Relaxed surfaces of Ti3PO2 (P-3m1)

Miller indices refer to the conventional cell with roughly a = 3.2 Å, c = 8.0 Å. A slab's termination, or an adsorbate's site, needn't be the most stable one. Unless it was free, the lattice is the bulk crystal's, which may come from another functional.

A (10-12) slab (16 O, 8 P and 24 Ti atoms), relaxed in r2SCAN with the first 24 atoms held:
48
Lattice="6.3588 0 0 0.0035 9.6965 0 0 0 21.8565" pbc="T T F"
Ti 3.135 9.521 9.617
Ti 6.314 9.521 9.617
O 1.559 7.981 9.681
O 4.738 7.981 9.681
P 1.553 1.684 9.795
P 4.732 1.684 9.795
Ti 3.144 6.532 9.795
Ti 6.324 6.532 9.795
O 1.551 5.083 9.909
O 4.73 5.083 9.909
Ti 3.154 3.544 9.973
Ti 6.334 3.544 9.973
O 3.129 6.399 11.948
O 6.309 6.399 11.948
Ti 1.526 7.939 11.884
Ti 4.705 7.939 11.884
P 3.123 0.102 12.062
P 6.303 0.102 12.062
Ti 1.536 4.95 12.062
Ti 4.715 4.95 12.062
Ti 1.545 1.962 12.24
Ti 4.725 1.962 12.24
O 3.121 3.501 12.176
O 6.301 3.501 12.176
P 0.049 3.435 7.243
P 3.228 3.435 7.243
O 0.177 0 7.351
O 3.356 0 7.351
Ti 1.662 1.506 7.53
Ti 4.841 1.506 7.53
O 0.107 6.763 7.646
O 3.287 6.763 7.646
Ti 1.84 8.315 7.704
Ti 5.019 8.315 7.704
Ti 1.614 5.19 7.882
Ti 4.793 5.19 7.882
Ti 3.066 6.293 13.975
Ti 6.245 6.293 13.975
Ti 2.84 3.167 14.153
Ti 6.02 3.167 14.153
O 1.393 4.72 14.211
O 4.573 4.72 14.211
Ti 3.014 0.28 14.326
Ti 6.194 0.28 14.326
O 1.32 1.787 14.505
O 4.5 1.787 14.505
P 1.452 8.048 14.614
P 4.631 8.048 14.614

A (10-12) slab (16 O, 8 P and 24 Ti atoms), relaxed in r2SCAN with the first 24 atoms held:
48
Lattice="6.3588 0 0 0.0035 9.6965 0 0 0 21.8565" pbc="T T F"
P 0.048 3.436 5.993
P 3.228 3.436 5.993
O 0.177 0 6.098
O 3.357 0 6.098
Ti 1.664 1.505 6.28
Ti 4.843 1.505 6.28
O 0.105 6.763 6.396
O 3.284 6.763 6.396
Ti 1.84 8.317 6.453
Ti 5.019 8.317 6.453
Ti 1.613 5.191 6.632
Ti 4.792 5.191 6.632
O 1.559 7.981 8.431
O 4.738 7.981 8.431
Ti 3.135 9.521 8.367
Ti 6.314 9.521 8.367
P 1.553 1.684 8.545
P 4.732 1.684 8.545
Ti 3.144 6.532 8.545
Ti 6.324 6.532 8.545
Ti 3.154 3.544 8.723
Ti 6.334 3.544 8.723
O 1.551 5.083 8.659
O 4.73 5.083 8.659
O 3.155 6.569 10.714
O 6.334 6.569 10.714
P 3.137 0.107 10.821
P 6.316 0.107 10.821
O 3.161 3.639 10.834
O 6.34 3.639 10.834
Ti 1.578 5.131 10.92
Ti 4.758 5.131 10.92
Ti 1.553 2.011 11.09
Ti 4.732 2.011 11.09
Ti 1.55 7.98 11.248
Ti 4.73 7.98 11.248
Ti 2.964 3.237 12.872
Ti 6.144 3.237 12.872
Ti 3.13 6.428 12.897
Ti 6.31 6.428 12.897
O 1.472 4.796 12.978
O 4.651 4.796 12.978
Ti 3.099 0.33 13.135
Ti 6.279 0.33 13.135
O 1.433 1.843 13.273
O 4.612 1.843 13.273
P 1.524 8.149 13.722
P 4.704 8.149 13.722

A (10-12) slab with CO added as an adsorbate (1 C, 17 O, 8 P and 24 Ti atoms, net moment 0.2 μB), relaxed in r2SCAN with the first 24 atoms held:
50
Lattice="6.3588 0 0 0.0035 9.6965 0 0 0 21.8565" pbc="T T F"
P 0.048 3.436 5.993
P 3.228 3.436 5.993
O 0.177 0 6.098
O 3.357 0 6.098
Ti 1.664 1.505 6.28
Ti 4.843 1.505 6.28
O 0.105 6.763 6.396
O 3.284 6.763 6.396
Ti 1.84 8.317 6.453
Ti 5.019 8.317 6.453
Ti 1.613 5.191 6.632
Ti 4.792 5.191 6.632
O 1.559 7.981 8.431
O 4.738 7.981 8.431
Ti 3.135 9.521 8.367
Ti 6.314 9.521 8.367
P 1.553 1.684 8.545
P 4.732 1.684 8.545
Ti 3.144 6.532 8.545
Ti 6.324 6.532 8.545
Ti 3.154 3.544 8.723
Ti 6.334 3.544 8.723
O 1.551 5.083 8.659
O 4.73 5.083 8.659
P 3.108 0.071 10.79
P 6.344 0.14 10.829
O 3.315 3.667 10.792
Ti 1.577 4.859 10.811
O 0.094 6.509 10.758
O 3.06 6.494 10.766
O 6.217 3.575 10.912
Ti 4.79 5.239 10.89
Ti 4.639 1.953 11.037
Ti 1.63 2.092 10.998
Ti 4.759 8.002 11.236
Ti 1.527 7.994 11.263
Ti 2.975 3.313 12.806
O 1.549 4.884 12.865
O 4.619 4.891 12.889
Ti 3.173 6.544 12.935
Ti 6.272 6.474 12.929
Ti 3.118 0.304 13.101
Ti 6.304 0.431 13.145
O 1.534 1.87 13.125
O 4.581 1.907 13.129
Ti 6.234 3.376 13.17
P 1.504 8.197 13.726
P 4.75 8.247 13.734
C 6.246 3.441 15.218
O 6.248 3.5 16.37

A (10-12) slab with CO added as an adsorbate (1 C, 17 O, 8 P and 24 Ti atoms, net moment 0.3 μB), relaxed in r2SCAN with the first 24 atoms held:
50
Lattice="6.3588 0 0 0.0035 9.6965 0 0 0 21.8565" pbc="T T F"
P 0.048 3.436 5.993
P 3.228 3.436 5.993
O 0.177 0 6.098
O 3.357 0 6.098
Ti 1.664 1.505 6.28
Ti 4.843 1.505 6.28
O 0.105 6.763 6.396
O 3.284 6.763 6.396
Ti 1.84 8.317 6.453
Ti 5.019 8.317 6.453
Ti 1.613 5.191 6.632
Ti 4.792 5.191 6.632
O 1.559 7.981 8.431
O 4.738 7.981 8.431
Ti 3.135 9.521 8.367
Ti 6.314 9.521 8.367
P 1.553 1.684 8.545
P 4.732 1.684 8.545
Ti 3.144 6.532 8.545
Ti 6.324 6.532 8.545
Ti 3.154 3.544 8.723
Ti 6.334 3.544 8.723
O 1.551 5.083 8.659
O 4.73 5.083 8.659
Ti 1.518 4.831 10.75
P 3.135 0.121 10.788
P 6.354 0.104 10.802
O 6.151 3.602 10.836
O 0.067 6.497 10.776
O 3.023 6.511 10.751
O 3.248 3.618 10.902
Ti 4.717 5.22 10.869
Ti 4.782 1.942 11.034
Ti 1.504 2.072 11.078
Ti 4.757 8.023 11.238
Ti 1.59 8.019 11.252
O 1.628 5.046 12.743
O 4.866 4.971 12.878
Ti 3.354 6.496 12.89
Ti 0.019 6.55 12.943
O 4.53 2.072 13.04
Ti 2.746 3.311 12.997
Ti 0.066 3.403 12.992
Ti 0.212 0.109 13.126
Ti 3.237 0.285 13.101
O 1.586 1.593 13.14
P 1.74 8.086 13.765
P 4.832 8.243 13.776
C 1.208 3.486 14.659
O 2.32 3.548 15.121

A (10-12) slab (16 O, 8 P and 24 Ti atoms, net moment 0.3 μB), relaxed in r2SCAN with the first 24 atoms held:
48
Lattice="6.3588 0 0 0.0035 9.6965 0 0 0 21.8565" pbc="T T F"
P 0.048 3.436 5.993
P 3.228 3.436 5.993
O 0.177 0 6.098
O 3.357 0 6.098
Ti 1.664 1.505 6.28
Ti 4.843 1.505 6.28
O 0.105 6.763 6.396
O 3.284 6.763 6.396
Ti 1.84 8.317 6.453
Ti 5.019 8.317 6.453
Ti 1.613 5.191 6.632
Ti 4.792 5.191 6.632
O 1.559 7.981 8.431
O 4.738 7.981 8.431
Ti 3.135 9.521 8.367
Ti 6.314 9.521 8.367
P 1.553 1.684 8.545
P 4.732 1.684 8.545
Ti 3.144 6.532 8.545
Ti 6.324 6.532 8.545
Ti 3.154 3.544 8.723
Ti 6.334 3.544 8.723
O 1.551 5.083 8.659
O 4.73 5.083 8.659
P 3.156 0.112 10.815
P 6.357 0.069 10.817
O 3.347 3.617 10.837
O 6.235 3.65 10.797
Ti 1.608 4.853 10.812
O 0.094 6.49 10.77
O 3.044 6.507 10.778
Ti 4.755 5.236 10.857
Ti 1.522 2.032 11.04
Ti 4.816 1.963 11.05
Ti 1.59 7.983 11.281
Ti 4.746 7.999 11.251
Ti 2.803 3.262 12.809
Ti 6.212 3.256 12.846
O 1.48 4.839 12.895
O 4.786 4.905 12.887
Ti 0.033 6.496 12.936
Ti 3.36 6.49 12.921
Ti 0.196 0.139 13.148
Ti 3.144 0.319 13.138
O 4.473 2.071 13.142
O 1.46 1.819 13.286
P 1.704 8.071 13.783
P 4.821 8.25 13.761

A (10-12) slab with F added as an adsorbate (1 F, 16 O, 8 P and 24 Ti atoms, net moment 1.1 μB), relaxed in r2SCAN with the first 24 atoms held:
49
Lattice="6.3588 0 0 0.0035 9.6965 0 0 0 21.8565" pbc="T T F"
P 0.048 3.436 5.993
P 3.228 3.436 5.993
O 0.177 0 6.098
O 3.357 0 6.098
Ti 1.664 1.505 6.28
Ti 4.843 1.505 6.28
O 0.105 6.763 6.396
O 3.284 6.763 6.396
Ti 1.84 8.317 6.453
Ti 5.019 8.317 6.453
Ti 1.613 5.191 6.632
Ti 4.792 5.191 6.632
O 1.559 7.981 8.431
O 4.738 7.981 8.431
Ti 3.135 9.521 8.367
Ti 6.314 9.521 8.367
P 1.553 1.684 8.545
P 4.732 1.684 8.545
Ti 3.144 6.532 8.545
Ti 6.324 6.532 8.545
Ti 3.154 3.544 8.723
Ti 6.334 3.544 8.723
O 1.551 5.083 8.659
O 4.73 5.083 8.659
P 3.215 0.087 10.791
P 6.312 0.133 10.817
O 2.98 3.657 10.804
Ti 4.732 4.826 10.813
O 3.251 6.486 10.764
O 6.2 6.497 10.77
O 0.114 3.588 10.909
Ti 1.54 5.26 10.871
Ti 1.668 1.942 10.992
Ti 4.706 2.111 11.013
Ti 1.57 8.017 11.227
Ti 4.764 7.993 11.261
Ti 3.311 3.337 12.833
O 1.619 4.924 12.864
O 4.734 4.936 12.869
Ti 0.066 6.506 12.932
Ti 3.146 6.563 12.933
Ti 3.196 0.395 13.097
Ti 6.332 0.386 13.125
O 1.626 1.962 13.089
Ti 6.316 3.376 13.055
O 4.774 1.859 13.192
P 4.783 8.214 13.724
P 1.592 8.291 13.728
F 6.331 3.634 14.86

A (10-12) slab with F added as an adsorbate (1 F, 16 O, 8 P and 24 Ti atoms, net moment 1.5 μB), relaxed in r2SCAN with the first 24 atoms held:
49
Lattice="6.3588 0 0 0.0035 9.6965 0 0 0 21.8565" pbc="T T F"
P 0.048 3.436 5.993
P 3.228 3.436 5.993
O 0.177 0 6.098
O 3.357 0 6.098
Ti 1.664 1.505 6.28
Ti 4.843 1.505 6.28
O 0.105 6.763 6.396
O 3.284 6.763 6.396
Ti 1.84 8.317 6.453
Ti 5.019 8.317 6.453
Ti 1.613 5.191 6.632
Ti 4.792 5.191 6.632
O 1.559 7.981 8.431
O 4.738 7.981 8.431
Ti 3.135 9.521 8.367
Ti 6.314 9.521 8.367
P 1.553 1.684 8.545
P 4.732 1.684 8.545
Ti 3.144 6.532 8.545
Ti 6.324 6.532 8.545
Ti 3.154 3.544 8.723
Ti 6.334 3.544 8.723
O 1.551 5.083 8.659
O 4.73 5.083 8.659
O 3.156 6.552 10.735
P 3.172 0.074 10.818
P 6.351 0.107 10.837
O 3.196 3.63 10.77
Ti 1.595 5.082 10.777
Ti 4.77 5.134 10.786
O 6.338 3.576 10.889
O 0.005 6.547 10.874
Ti 1.649 1.984 11.084
Ti 4.713 1.974 11.103
Ti 1.583 7.99 11.307
Ti 4.763 7.986 11.304
Ti 3.129 3.226 12.818
O 1.719 4.859 12.752
O 4.579 4.853 12.757
Ti 3.168 6.508 12.926
Ti 6.303 3.382 12.991
Ti 6.332 0.385 13.149
Ti 6.334 6.306 13.136
Ti 3.154 0.229 13.171
O 1.569 1.876 13.242
O 4.715 1.875 13.257
P 1.524 8.161 13.777
P 4.8 8.166 13.779
F 6.329 4.72 14.529

A (10-12) slab (16 O, 8 P and 24 Ti atoms), relaxed in RPBE with the first 24 atoms held:
48
Lattice="6.405 0 0 0.0014 9.7782 0 0 0 21.9135" pbc="T T F"
Ti 1.602 8.055 9.634
Ti 4.804 8.055 9.634
O 3.202 6.521 9.7
O 6.405 6.521 9.7
P 3.202 0.168 9.815
P 6.404 0.168 9.815
Ti 1.601 5.058 9.815
Ti 4.804 5.058 9.815
O 3.202 3.594 9.929
O 6.405 3.594 9.929
Ti 1.601 2.06 9.995
Ti 4.803 2.06 9.995
Ti 3.202 6.481 11.918
Ti 6.405 6.481 11.918
O 1.601 4.947 11.984
O 4.803 4.947 11.984
Ti 3.202 3.484 12.099
Ti 6.404 3.484 12.099
P 1.601 8.373 12.099
P 4.804 8.373 12.099
O 1.6 2.021 12.214
O 4.803 2.021 12.214
Ti 3.201 0.487 12.279
Ti 6.404 0.487 12.279
P 1.553 1.896 7.232
P 4.755 1.896 7.232
O 1.359 8.168 7.318
O 4.562 8.168 7.318
Ti 3.137 9.75 7.526
Ti 6.339 9.75 7.526
O 1.467 5.242 7.611
O 4.67 5.242 7.611
Ti 2.872 6.796 7.723
Ti 6.074 6.796 7.723
Ti 3.199 3.659 7.88
Ti 6.401 3.659 7.88
Ti 1.604 4.883 14.034
Ti 4.807 4.883 14.034
Ti 1.931 1.746 14.19
Ti 5.134 1.746 14.19
O 0.133 3.299 14.303
O 3.336 3.299 14.303
Ti 1.668 8.57 14.387
Ti 4.87 8.57 14.387
O 0.241 0.373 14.595
O 3.444 0.373 14.595
P 0.048 6.646 14.682
P 3.25 6.646 14.682

A (10-12) slab (16 O, 8 P and 24 Ti atoms), relaxed in RPBE with the first 24 atoms held:
48
Lattice="6.405 0 0 0.0014 9.7782 0 0 0 21.9135" pbc="T T F"
P 1.553 1.896 5.982
P 4.755 1.896 5.982
O 1.359 8.168 6.068
O 4.562 8.168 6.068
Ti 3.137 9.75 6.276
Ti 6.339 9.75 6.276
O 1.467 5.242 6.361
O 4.67 5.242 6.361
Ti 2.872 6.796 6.473
Ti 6.074 6.796 6.473
Ti 3.199 3.659 6.63
Ti 6.401 3.659 6.63
O 3.202 6.521 8.45
O 6.405 6.521 8.45
Ti 1.602 8.055 8.384
Ti 4.804 8.055 8.384
P 3.202 0.168 8.565
P 6.404 0.168 8.565
Ti 1.601 5.058 8.565
Ti 4.804 5.058 8.565
Ti 1.601 2.06 8.745
Ti 4.803 2.06 8.745
O 3.202 3.594 8.679
O 6.405 3.594 8.679
O 1.541 5.081 10.786
O 4.744 5.081 10.786
P 1.569 8.379 10.849
P 4.772 8.379 10.849
O 1.539 2.126 10.87
O 4.742 2.126 10.87
Ti 3.132 3.605 10.971
Ti 6.335 3.605 10.971
Ti 3.169 0.521 11.124
Ti 6.372 0.521 11.124
Ti 3.174 6.554 11.32
Ti 6.376 6.554 11.32
Ti 1.846 1.789 12.918
Ti 5.048 1.789 12.918
Ti 1.55 4.996 12.982
Ti 4.752 4.996 12.982
O 0.066 3.35 13.08
O 3.269 3.35 13.08
Ti 1.585 8.576 13.198
Ti 4.788 8.576 13.198
O 0.14 0.396 13.343
O 3.343 0.396 13.343
P 3.18 6.718 13.824
P 6.383 6.718 13.824

A (10-12) slab with H added as an adsorbate (1 H, 16 O, 8 P and 24 Ti atoms, net moment 0.4 μB), relaxed in r2SCAN with the first 24 atoms held:
49
Lattice="6.3588 0 0 0.0035 9.6965 0 0 0 21.8565" pbc="T T F"
P 0.048 3.436 5.993
P 3.228 3.436 5.993
O 0.177 0 6.098
O 3.357 0 6.098
Ti 1.664 1.505 6.28
Ti 4.843 1.505 6.28
O 0.105 6.763 6.396
O 3.284 6.763 6.396
Ti 1.84 8.317 6.453
Ti 5.019 8.317 6.453
Ti 1.613 5.191 6.632
Ti 4.792 5.191 6.632
O 1.559 7.981 8.431
O 4.738 7.981 8.431
Ti 3.135 9.521 8.367
Ti 6.314 9.521 8.367
P 1.553 1.684 8.545
P 4.732 1.684 8.545
Ti 3.144 6.532 8.545
Ti 6.324 6.532 8.545
Ti 3.154 3.544 8.723
Ti 6.334 3.544 8.723
O 1.551 5.083 8.659
O 4.73 5.083 8.659
P 0.043 0.095 10.818
P 3.142 0.131 10.801
O 3.359 3.613 10.81
O 6.211 3.642 10.826
Ti 1.595 4.803 10.834
O 0.09 6.482 10.774
O 3.039 6.487 10.761
Ti 4.749 5.262 10.862
Ti 4.835 1.948 11.025
Ti 1.588 2.12 11.006
Ti 4.759 8.018 11.226
Ti 1.592 7.986 11.26
Ti 2.986 3.374 12.831
O 1.545 4.912 12.888
O 4.7 4.897 12.859
Ti 6.319 6.49 12.937
Ti 3.239 6.56 12.928
Ti 6.312 3.307 13.004
Ti 3.131 0.337 13.118
Ti 6.325 0.526 13.126
O 4.609 1.955 13.112
O 1.598 1.881 13.178
P 1.544 8.216 13.707
P 4.796 8.287 13.718
H 6.304 3.407 14.759

A (10-12) slab with H added as an adsorbate (1 H, 16 O, 8 P and 24 Ti atoms, net moment 0.9 μB), relaxed in r2SCAN with the first 24 atoms held:
49
Lattice="6.3588 0 0 0.0035 9.6965 0 0 0 21.8565" pbc="T T F"
P 0.048 3.436 5.993
P 3.228 3.436 5.993
O 0.177 0 6.098
O 3.357 0 6.098
Ti 1.664 1.505 6.28
Ti 4.843 1.505 6.28
O 0.105 6.763 6.396
O 3.284 6.763 6.396
Ti 1.84 8.317 6.453
Ti 5.019 8.317 6.453
Ti 1.613 5.191 6.632
Ti 4.792 5.191 6.632
O 1.559 7.981 8.431
O 4.738 7.981 8.431
Ti 3.135 9.521 8.367
Ti 6.314 9.521 8.367
P 1.553 1.684 8.545
P 4.732 1.684 8.545
Ti 3.144 6.532 8.545
Ti 6.324 6.532 8.545
Ti 3.154 3.544 8.723
Ti 6.334 3.544 8.723
O 1.551 5.083 8.659
O 4.73 5.083 8.659
O 3.166 6.663 10.72
P 6.356 0.034 10.796
P 3.146 0.128 10.828
O 6.33 3.679 10.783
Ti 4.597 5.078 10.832
O 6.328 6.469 10.757
O 3.162 3.431 10.884
Ti 1.722 5.071 10.887
Ti 4.884 1.945 11.042
Ti 1.425 1.979 11.046
Ti 4.743 8.003 11.241
Ti 1.581 7.973 11.261
Ti 6.308 3.222 12.81
O 4.879 4.832 12.821
O 1.316 4.833 12.88
Ti 6.313 6.508 12.921
Ti 3.098 3.597 13.025
Ti 6.301 0.203 13.134
Ti 3.137 0.36 13.134
Ti 3.108 6.18 13.054
O 1.591 1.924 13.178
O 4.713 1.893 13.162
P 4.657 8.139 13.704
P 1.607 8.152 13.727
H 3.135 4.838 14.495

A (10-12) slab with S added as an adsorbate (16 O, 8 P, 1 S and 24 Ti atoms, net moment 1.3 μB), relaxed in r2SCAN with the first 24 atoms held:
49
Lattice="6.3588 0 0 0.0035 9.6965 0 0 0 21.8565" pbc="T T F"
P 0.048 3.436 5.993
P 3.228 3.436 5.993
O 0.177 0 6.098
O 3.357 0 6.098
Ti 1.664 1.505 6.28
Ti 4.843 1.505 6.28
O 0.105 6.763 6.396
O 3.284 6.763 6.396
Ti 1.84 8.317 6.453
Ti 5.019 8.317 6.453
Ti 1.613 5.191 6.632
Ti 4.792 5.191 6.632
O 1.559 7.981 8.431
O 4.738 7.981 8.431
Ti 3.135 9.521 8.367
Ti 6.314 9.521 8.367
P 1.553 1.684 8.545
P 4.732 1.684 8.545
Ti 3.144 6.532 8.545
Ti 6.324 6.532 8.545
Ti 3.154 3.544 8.723
Ti 6.334 3.544 8.723
O 1.551 5.083 8.659
O 4.73 5.083 8.659
O 3.178 6.317 10.503
Ti 6.323 1.435 10.59
O 6.296 6.264 10.605
O 6.307 3.662 10.768
O 3.184 3.726 10.921
P 1.573 9.418 11.03
P 4.681 9.451 11.012
Ti 1.623 5.182 11.121
Ti 3.085 1.597 11.196
Ti 4.685 5.203 11.152
Ti 3.133 7.773 11.836
Ti 6.298 7.845 11.759
Ti 0.006 3.101 12.718
O 4.908 4.485 12.969
O 1.178 4.699 13.024
Ti 2.97 3.789 13.075
O 3.176 1.746 13.222
Ti 1.5 0.356 13.388
Ti 4.761 0.383 13.37
O 6.298 1.592 13.847
Ti 4.585 6.398 13.809
Ti 1.638 6.49 13.846
P 6.272 8.13 14.239
P 3.148 8.425 14.251
S 3.089 5.053 15.173

A (10-12) slab (16 O, 8 P and 24 Ti atoms, net moment 0.3 μB), relaxed in r2SCAN with the first 24 atoms held:
48
Lattice="6.3588 0 0 0.0035 9.6965 0 0 0 21.8565" pbc="T T F"
P 0.048 3.436 5.993
P 3.228 3.436 5.993
O 0.177 0 6.098
O 3.357 0 6.098
Ti 1.664 1.505 6.28
Ti 4.843 1.505 6.28
O 0.105 6.763 6.396
O 3.284 6.763 6.396
Ti 1.84 8.317 6.453
Ti 5.019 8.317 6.453
Ti 1.613 5.191 6.632
Ti 4.792 5.191 6.632
O 1.559 7.981 8.431
O 4.738 7.981 8.431
Ti 3.135 9.521 8.367
Ti 6.314 9.521 8.367
P 1.553 1.684 8.545
P 4.732 1.684 8.545
Ti 3.144 6.532 8.545
Ti 6.324 6.532 8.545
Ti 3.154 3.544 8.723
Ti 6.334 3.544 8.723
O 1.551 5.083 8.659
O 4.73 5.083 8.659
O 3.156 6.28 10.505
O 6.337 6.294 10.518
Ti 6.332 1.466 10.621
O 6.328 3.717 10.825
O 3.153 3.761 10.931
P 1.571 9.416 11.069
P 4.742 9.422 11.065
Ti 1.562 5.214 11.188
Ti 4.748 5.217 11.184
Ti 3.144 1.573 11.252
Ti 6.336 7.749 11.835
Ti 3.159 7.753 11.79
Ti 6.335 3.037 12.757
Ti 3.15 3.489 12.936
O 1.414 4.389 13.172
O 4.891 4.385 13.165
Ti 1.532 0.248 13.446
Ti 4.779 0.244 13.445
O 3.159 1.561 13.427
Ti 1.629 6.372 13.641
Ti 4.674 6.369 13.642
O 6.333 1.507 13.854
P 6.332 8.088 14.316
P 3.153 8.209 14.276

A (10-12) slab with H added as an adsorbate (1 H, 16 O, 8 P and 24 Ti atoms, net moment 0.2 μB), relaxed in r2SCAN with the first 24 atoms held:
49
Lattice="6.3588 0 0 0.0035 9.6965 0 0 0 21.8565" pbc="T T F"
P 0.048 3.436 5.993
P 3.228 3.436 5.993
O 0.177 0 6.098
O 3.357 0 6.098
Ti 1.664 1.505 6.28
Ti 4.843 1.505 6.28
O 0.105 6.763 6.396
O 3.284 6.763 6.396
Ti 1.84 8.317 6.453
Ti 5.019 8.317 6.453
Ti 1.613 5.191 6.632
Ti 4.792 5.191 6.632
O 1.559 7.981 8.431
O 4.738 7.981 8.431
Ti 3.135 9.521 8.367
Ti 6.314 9.521 8.367
P 1.553 1.684 8.545
P 4.732 1.684 8.545
Ti 3.144 6.532 8.545
Ti 6.324 6.532 8.545
Ti 3.154 3.544 8.723
Ti 6.334 3.544 8.723
O 1.551 5.083 8.659
O 4.73 5.083 8.659
O 3.163 6.297 10.536
O 6.347 6.287 10.508
Ti 3.155 1.455 10.615
O 3.154 3.705 10.8
O 6.344 3.752 10.933
P 1.555 9.427 11.062
P 4.767 9.423 11.061
Ti 1.565 5.203 11.177
Ti 4.762 5.197 11.172
Ti 6.33 1.592 11.285
Ti 6.34 7.746 11.821
Ti 3.161 7.772 11.821
Ti 3.164 3.029 12.733
Ti 6.336 3.624 12.971
O 1.785 4.412 13.122
O 4.536 4.422 13.124
Ti 1.605 0.286 13.43
Ti 4.722 0.285 13.429
O 6.342 1.629 13.381
Ti 1.472 6.379 13.697
Ti 4.85 6.383 13.7
O 3.163 1.522 13.862
P 3.161 8.064 14.301
P 6.343 8.294 14.287
H 6.34 5.346 14.396

A (10-12) slab with H added as an adsorbate (1 H, 16 O, 8 P and 24 Ti atoms), relaxed in RPBE with the first 24 atoms held:
49
Lattice="6.405 0 0 0.0014 9.7782 0 0 0 21.9135" pbc="T T F"
P 1.553 1.896 5.982
P 4.755 1.896 5.982
O 1.359 8.168 6.068
O 4.562 8.168 6.068
Ti 3.137 9.75 6.276
Ti 6.339 9.75 6.276
O 1.467 5.242 6.361
O 4.67 5.242 6.361
Ti 2.872 6.796 6.473
Ti 6.074 6.796 6.473
Ti 3.199 3.659 6.63
Ti 6.401 3.659 6.63
O 3.202 6.521 8.45
O 6.405 6.521 8.45
Ti 1.602 8.055 8.384
Ti 4.804 8.055 8.384
P 3.202 0.168 8.565
P 6.404 0.168 8.565
Ti 1.601 5.058 8.565
Ti 4.804 5.058 8.565
Ti 1.601 2.06 8.745
Ti 4.803 2.06 8.745
O 3.202 3.594 8.679
O 6.405 3.594 8.679
O 1.693 5.031 10.838
O 4.655 5.028 10.835
P 1.573 8.379 10.834
O 1.396 2.133 10.874
O 4.921 2.153 10.87
Ti 3.166 3.326 10.892
Ti 6.381 3.792 10.912
P 4.723 8.355 10.853
Ti 6.306 0.442 11.05
Ti 3.147 0.529 11.083
Ti 3.149 6.544 11.337
Ti 6.36 6.577 11.308
Ti 1.795 1.818 12.897
O 6.396 3.452 12.93
O 3.166 3.403 12.992
Ti 4.844 5.029 13.011
Ti 1.502 5.091 13.018
Ti 4.698 1.81 13.084
O 0.049 0.498 13.156
Ti 1.626 8.582 13.18
Ti 4.732 8.674 13.204
O 3.145 0.322 13.324
P 3.197 6.732 13.826
P 6.352 6.832 13.831
H 4.71 1.94 14.842

A (10-12) slab with H added as an adsorbate (1 H, 16 O, 8 P and 24 Ti atoms), relaxed in RPBE with the first 24 atoms held:
49
Lattice="6.405 0 0 0.0014 9.7782 0 0 0 21.9135" pbc="T T F"
P 1.553 1.896 5.982
P 4.755 1.896 5.982
O 1.359 8.168 6.068
O 4.562 8.168 6.068
Ti 3.137 9.75 6.276
Ti 6.339 9.75 6.276
O 1.467 5.242 6.361
O 4.67 5.242 6.361
Ti 2.872 6.796 6.473
Ti 6.074 6.796 6.473
Ti 3.199 3.659 6.63
Ti 6.401 3.659 6.63
O 3.202 6.521 8.45
O 6.405 6.521 8.45
Ti 1.602 8.055 8.384
Ti 4.804 8.055 8.384
P 3.202 0.168 8.565
P 6.404 0.168 8.565
Ti 1.601 5.058 8.565
Ti 4.804 5.058 8.565
Ti 1.601 2.06 8.745
Ti 4.803 2.06 8.745
O 3.202 3.594 8.679
O 6.405 3.594 8.679
Ti 3.105 3.412 10.801
Ti 6.374 3.728 10.849
O 1.632 5.103 10.768
O 4.66 5.074 10.804
P 1.577 8.445 10.811
P 4.765 8.407 10.823
O 1.438 2.136 10.896
O 4.859 2.17 10.919
Ti 6.384 0.504 11.148
Ti 3.307 0.586 11.216
Ti 3.118 6.619 11.294
Ti 6.333 6.634 11.279
O 2.991 3.578 12.849
Ti 1.357 5.038 12.912
Ti 5.232 1.884 13.021
O 6.218 3.578 12.953
Ti 4.679 5.109 12.963
Ti 2.357 1.748 13.242
Ti 4.483 8.265 13.178
Ti 1.485 8.527 13.158
O 0.46 0.755 13.282
O 3.144 9.716 13.365
P 2.947 6.585 13.866
P 6.273 6.769 13.859
H 3.911 1.946 14.408

A (10-12) slab (16 O, 8 P and 24 Ti atoms), relaxed in RPBE with the first 24 atoms held:
48
Lattice="6.405 0 0 0.0014 9.7782 0 0 0 21.9135" pbc="T T F"
P 1.553 1.896 5.982
P 4.755 1.896 5.982
O 1.359 8.168 6.068
O 4.562 8.168 6.068
Ti 3.137 9.75 6.276
Ti 6.339 9.75 6.276
O 1.467 5.242 6.361
O 4.67 5.242 6.361
Ti 2.872 6.796 6.473
Ti 6.074 6.796 6.473
Ti 3.199 3.659 6.63
Ti 6.401 3.659 6.63
O 3.202 6.521 8.45
O 6.405 6.521 8.45
Ti 1.602 8.055 8.384
Ti 4.804 8.055 8.384
P 3.202 0.168 8.565
P 6.404 0.168 8.565
Ti 1.601 5.058 8.565
Ti 4.804 5.058 8.565
Ti 1.601 2.06 8.745
Ti 4.803 2.06 8.745
O 3.202 3.594 8.679
O 6.405 3.594 8.679
O 4.746 5.012 10.829
O 1.631 5.151 10.761
P 4.74 8.331 10.841
O 1.452 2.029 10.876
O 4.813 2.194 10.855
P 1.568 8.385 10.855
Ti 3.049 3.515 10.993
Ti 0.077 3.678 10.965
Ti 6.265 0.449 11.098
Ti 3.199 0.513 11.124
Ti 3.163 6.546 11.347
Ti 6.376 6.561 11.325
Ti 4.886 1.747 12.899
Ti 1.888 1.812 12.905
O 6.388 3.343 13.015
Ti 1.492 4.948 12.963
Ti 4.735 5.02 13.016
O 3.309 3.325 13.14
Ti 4.721 8.505 13.202
Ti 1.588 8.585 13.203
O 0.097 0.432 13.254
O 3.287 0.338 13.393
P 6.376 6.724 13.835
P 3.114 6.683 13.853
